Relaxed structures: Pm-3m LaAlO3(110) on Ia-3 Y2O3(110)

4 cells of LaAlO3(110) on 1 of Y2O3(110), with [1-1-2] along [1-1-1]; the film is strained by −0.9% and −0.9% in the plane and +0.6% along its normal. The learned potential PET-MAD placed the film on the substrate, for up to three pairs of terminations. DFT then relaxed up to 6 Å on each side of the interface, with the rest of the substrate held and the rest of the film rigid, and the same atoms of each slab alone.

The strained slab of Pm-3m LaAlO3(110) alone (28 Al, 28 La and 84 O atoms), relaxed in r2SCAN+rVV10:
140
Lattice="9.167 0 0 -3.0557 8.6428 0 0 0 32" pbc="T T F"
O 4.75 0.305 6.915
O 1.694 2.465 6.915
O -1.361 4.626 6.915
O 4.75 6.787 6.915
O 8.304 2.09 7.81
O 5.248 4.25 7.81
O 2.192 6.411 7.81
O -0.863 8.572 7.81
La 6.837 0.016 7.862
La 3.782 2.176 7.862
La 0.726 4.337 7.862
La 6.837 6.498 7.862
Al 0.841 1.26 7.994
Al 6.953 3.42 7.994
Al 3.897 5.581 7.994
Al 0.841 7.741 7.994
O 9.126 0.011 9.14
O 6.07 2.172 9.14
O 3.014 4.333 9.14
O -0.041 6.493 9.14
O 1.453 2.125 9.447
O 7.564 4.285 9.447
O 4.508 6.446 9.447
O 1.453 8.607 9.447
La 2.266 0.035 10.644
O 6.875 0.069 10.616
Al 5.336 1.134 10.617
O 3.819 2.229 10.616
La 8.377 2.195 10.644
Al 2.281 3.295 10.617
O 0.764 4.39 10.616
La 5.322 4.356 10.644
Al -0.775 5.456 10.617
La 2.266 6.516 10.644
O -2.292 6.551 10.616
Al 5.336 7.616 10.617
O 0.014 0.089 11.919
O 6.125 2.25 11.919
O 3.07 4.411 11.919
O 0.014 6.572 11.919
O 4.604 0.098 12.032
O 1.548 2.259 12.031
O -1.508 4.419 12.032
O 4.603 6.58 12.031
O 2.279 0.052 13.315
La 6.862 0.052 13.315
Al 0.751 1.132 13.315
O -0.777 2.212 13.315
La 3.807 2.212 13.315
Al 6.862 3.293 13.315
La 0.751 4.373 13.315
O 5.335 4.373 13.315
Al 3.807 5.453 13.315
La -2.304 6.534 13.315
O 2.279 6.534 13.315
Al 0.751 7.614 13.315
O -0.013 0.052 14.658
O 4.571 0.052 14.658
O 1.515 2.212 14.658
O 6.099 2.212 14.658
O -1.541 4.373 14.658
O 3.043 4.373 14.658
O -0.013 6.534 14.658
O 4.571 6.534 14.658
La 2.279 0.052 16
O 6.862 0.052 16
Al 5.335 1.132 16
La -0.777 2.212 16
O 3.807 2.212 16
Al 2.279 3.293 16
O 0.751 4.373 16
La 5.335 4.373 16
Al -0.777 5.453 16
O -2.304 6.534 16
La 2.279 6.534 16
Al 5.335 7.614 16
O -0.013 0.052 17.342
O 4.571 0.052 17.342
O 1.515 2.212 17.342
O 6.099 2.212 17.342
O -1.541 4.373 17.342
O 3.043 4.373 17.342
O -0.013 6.534 17.342
O 4.571 6.534 17.342
O 2.279 0.052 18.684
La 6.862 0.052 18.684
Al 0.751 1.132 18.684
O -0.777 2.212 18.684
La 3.807 2.212 18.684
Al 6.862 3.293 18.684
La 0.751 4.373 18.684
O 5.335 4.373 18.684
Al 3.807 5.453 18.684
La -2.304 6.534 18.684
O 2.279 6.534 18.684
Al 0.751 7.614 18.684
O 4.602 0.093 19.965
O 1.546 2.253 19.965
O -1.51 4.414 19.965
O 4.602 6.575 19.965
O 0.011 0.082 20.064
O 6.122 2.242 20.064
O 3.067 4.403 20.064
O 0.011 6.564 20.064
La 2.265 0.036 21.342
La 8.377 2.197 21.342
La 5.321 4.358 21.342
La 2.265 6.518 21.342
O 6.872 0.065 21.367
Al 5.338 1.135 21.371
O 3.816 2.226 21.367
Al 2.282 3.295 21.371
O 0.761 4.386 21.367
Al -0.774 5.456 21.371
O -2.295 6.547 21.367
Al 5.338 7.617 21.371
O 1.46 2.129 22.549
O 7.571 4.29 22.549
O 4.515 6.45 22.549
O 1.46 8.611 22.549
O 9.13 0.015 22.834
O 6.074 2.175 22.834
O 3.018 4.336 22.834
O -0.038 6.497 22.834
Al 0.839 1.254 24
Al 6.95 3.415 24
Al 3.894 5.576 24
Al 0.839 7.736 24
La 6.83 0.006 24.1
La 3.774 2.167 24.1
La 0.719 4.328 24.1
La 6.83 6.489 24.1
O 8.301 2.085 24.194
O 5.245 4.245 24.194
O 2.189 6.406 24.194
O -0.866 8.567 24.194
O 4.755 0.314 25.079
O 1.699 2.475 25.079
O -1.356 4.636 25.079
O 4.755 6.796 25.079

The interface (28 Al, 28 La, 144 O and 40 Y atoms), relaxed in r2SCAN+rVV10:
240
Lattice="9.167 0 0 -3.0557 8.6428 0 0 0 50.4" pbc="T T F"
O 0.858 4.26 6.541
O 3.828 2.338 6.605
Y 4.315 0.217 6.73
O 6.652 5.924 6.76
O 2.449 6.985 6.802
Y 1.542 2.227 6.91
Y 4.61 6.529 6.937
O 2.268 0.02 7.149
O -0.659 1.963 7.112
Y -1.24 4.171 7.084
Y 1.724 5.346 8.251
O 5.252 0.819 8.55
O 4.039 5.229 8.528
O 5.252 7.834 8.485
Y 4.409 2.998 8.64
Y -1.715 7.266 8.561
O 2.087 3.108 8.827
O 6.603 3.384 8.782
O -0.465 5.402 8.784
Y 7.477 1.26 8.888
O -0.732 8.544 10.197
O 2.057 6.441 10.272
Y 4.379 6.633 10.318
O -0.462 2.312 10.464
Y -1.515 4.332 10.536
Y 4.58 0.002 10.55
O 6.586 6.342 10.598
Y 1.736 2.026 10.767
O 4.054 2.213 10.768
O 6.852 0.077 10.86
O 6.584 3.242 12.237
O 4.05 5.587 12.245
Y -1.329 7.422 12.157
O -0.473 5.26 12.318
Y 7.838 1.361 12.4
Y 1.726 5.683 12.4
O 2.061 3.468 12.483
O 0.862 0.806 12.564
Y 4.385 3.381 12.644
O 0.861 7.841 12.556
Y 7.441 4.462 14.028
O -2.329 6.713 14.034
O 3.917 8.638 13.952
O 3.783 1.839 14.19
Y 1.528 2.161 14.272
Y 4.583 6.482 14.272
O -0.727 2.482 14.353
O 2.329 6.251 14.509
Y 1.726 8.502 14.515
O 5.25 4.326 14.591
Y 7.838 0.94 15.9
O 2.194 3.515 15.979
O -0.862 5.123 15.987
O 0.994 0.853 16.06
Y 4.385 2.96 16.143
Y -1.726 7.282 16.143
O 0.473 7.704 16.225
O 5.638 1.08 16.307
O 5.117 7.377 16.298
Y 1.329 5.542 16.386
O 5.385 4.231 17.695
O 8.173 2.119 17.776
Y 1.329 2.301 17.771
O 2.583 6.624 17.933
Y 4.583 0 18.014
Y -1.528 4.321 18.014
O 3.529 2.018 18.095
O 0.727 4.412 18.333
Y 4.782 6.342 18.257
O -2.061 6.524 18.252
Y 4.78 3.099 19.645
O 1.009 1.267 19.729
O 0.459 7.551 19.719
O 5.636 0.93 19.825
Y 7.84 1.353 19.845
Y 1.727 5.675 19.894
O 6.983 3.518 20.034
O 3.908 5.131 20.042
O 5.11 7.789 19.965
Y -1.751 7.712 20.083
Y 4.347 0.123 21.522
O 3.714 2.338 21.45
O 0.874 4.3 21.507
O 6.813 6.159 21.645
Y 1.514 2.151 21.808
Y 4.532 6.433 21.82
O 2.301 6.821 21.84
O 8.475 1.845 21.934
Y -1.358 4.158 22.032
O -0.886 8.641 22.084
O 3.893 5.021 23.261
O 6.55 3.173 23.413
Y 1.72 5.219 23.385
Y 4.408 2.96 23.506
Y -1.75 7.265 23.459
O 5.122 0.728 23.555
Y 7.238 1.076 23.568
O 5.274 7.701 23.751
O -0.593 5.44 23.888
O 2.026 2.964 23.979
O 1.545 5.383 25.605
O 7.478 1.006 25.709
O 4.488 3.035 25.733
O -1.596 7.473 25.653
La 2.257 3.237 26.38
La -0.7 5.413 26.368
La 5.342 7.589 26.44
O 0.788 1.166 26.651
O 6.987 3.412 26.678
O 3.932 5.512 26.668
O 0.859 7.728 26.704
La 5.338 1.116 26.791
Al 5.302 4.249 26.848
Al 8.332 2.109 26.872
Al 2.269 6.421 26.859
Al -0.826 8.583 26.865
O 6.202 5.56 27.838
O 3.074 1.255 27.867
O 0.112 3.355 27.856
O 3.185 7.661 27.867
O 1.605 5.537 28.235
O 7.685 1.234 28.269
O 4.721 3.359 28.28
O -1.432 7.705 28.265
Al 6.899 0.02 29.415
O 5.306 1.039 29.381
La 0.782 1.116 29.443
Al 3.815 2.204 29.412
Al 0.784 4.348 29.376
O -0.775 5.391 29.436
La 3.84 5.433 29.433
Al -2.282 6.511 29.366
O 5.356 7.587 29.437
O 2.304 3.273 29.465
La 6.913 3.312 29.465
La 0.753 7.557 29.48
O 3.025 1.056 30.692
O -0.017 3.212 30.69
O 6.074 5.38 30.682
O 3.036 7.536 30.693
O 7.591 1.063 30.833
O 4.574 3.193 30.838
O 1.492 5.392 30.821
O -1.546 7.527 30.829
Al 2.3 0.023 32.105
O 0.772 1.103 32.105
La 5.356 1.103 32.105
Al -0.755 2.184 32.105
La 2.3 3.264 32.105
O 6.884 3.264 32.105
Al 5.356 4.345 32.105
La -0.756 5.425 32.105
O 3.828 5.425 32.105
Al 2.3 6.505 32.105
O 0.772 7.585 32.105
La 5.356 7.585 32.105
O 3.064 1.103 33.447
O 7.648 1.103 33.447
O 0.008 3.264 33.447
O 4.592 3.264 33.447
O 1.536 5.425 33.447
O 6.12 5.425 33.447
O -1.52 7.585 33.447
O 3.064 7.585 33.447
Al 6.884 0.023 34.79
La 0.772 1.103 34.79
O 5.356 1.103 34.79
Al 3.828 2.184 34.79
O 2.3 3.264 34.79
La 6.884 3.264 34.79
Al 0.772 4.345 34.79
O -0.756 5.425 34.79
La 3.828 5.425 34.79
Al -2.283 6.505 34.79
La 0.772 7.585 34.79
O 5.356 7.585 34.79
O 3.064 1.103 36.132
O 7.648 1.103 36.132
O 0.008 3.264 36.132
O 4.592 3.264 36.132
O 1.536 5.425 36.132
O 6.12 5.425 36.132
O -1.52 7.585 36.132
O 3.064 7.585 36.132
Al 2.3 0.023 37.474
O 0.772 1.103 37.474
La 5.356 1.103 37.474
Al -0.755 2.184 37.474
La 2.3 3.264 37.474
O 6.884 3.264 37.474
Al 5.356 4.345 37.474
La -0.756 5.425 37.474
O 3.828 5.425 37.474
Al 2.3 6.505 37.474
O 0.772 7.585 37.474
La 5.356 7.585 37.474
O 7.619 1.061 38.754
O 4.564 3.221 38.754
O 1.508 5.382 38.754
O -1.548 7.543 38.754
O 3.044 1.071 38.854
O -0.012 3.232 38.854
O 6.1 5.392 38.854
O 3.044 7.553 38.854
La 0.782 1.121 40.132
La 6.893 3.282 40.132
La 3.838 5.443 40.132
La 0.782 7.604 40.132
Al 6.882 0.02 40.161
O 5.346 1.09 40.157
Al 3.826 2.18 40.161
O 2.291 3.251 40.157
Al 0.771 4.341 40.161
O -0.765 5.411 40.157
Al -2.285 6.502 40.161
O 5.346 7.572 40.157
O 7.708 1.183 41.339
O 4.652 3.344 41.339
O 1.596 5.505 41.339
O -1.459 7.665 41.339
O 3.091 1.139 41.623
O 0.035 3.3 41.623
O 6.146 5.461 41.623
O 3.091 7.621 41.623
Al 8.325 2.061 42.79
Al 5.27 4.221 42.79
Al 2.214 6.382 42.79
Al -0.842 8.543 42.79
La 5.388 1.149 42.89
La 2.332 3.31 42.89
La -0.724 5.471 42.89
La 5.388 7.631 42.89
O 0.863 1.231 42.984
O 6.974 3.391 42.984
O 3.919 5.552 42.984
O 0.863 7.713 42.984
O 7.461 0.842 43.869
O 4.406 3.003 43.869
O 1.35 5.164 43.869
O -1.706 7.324 43.869
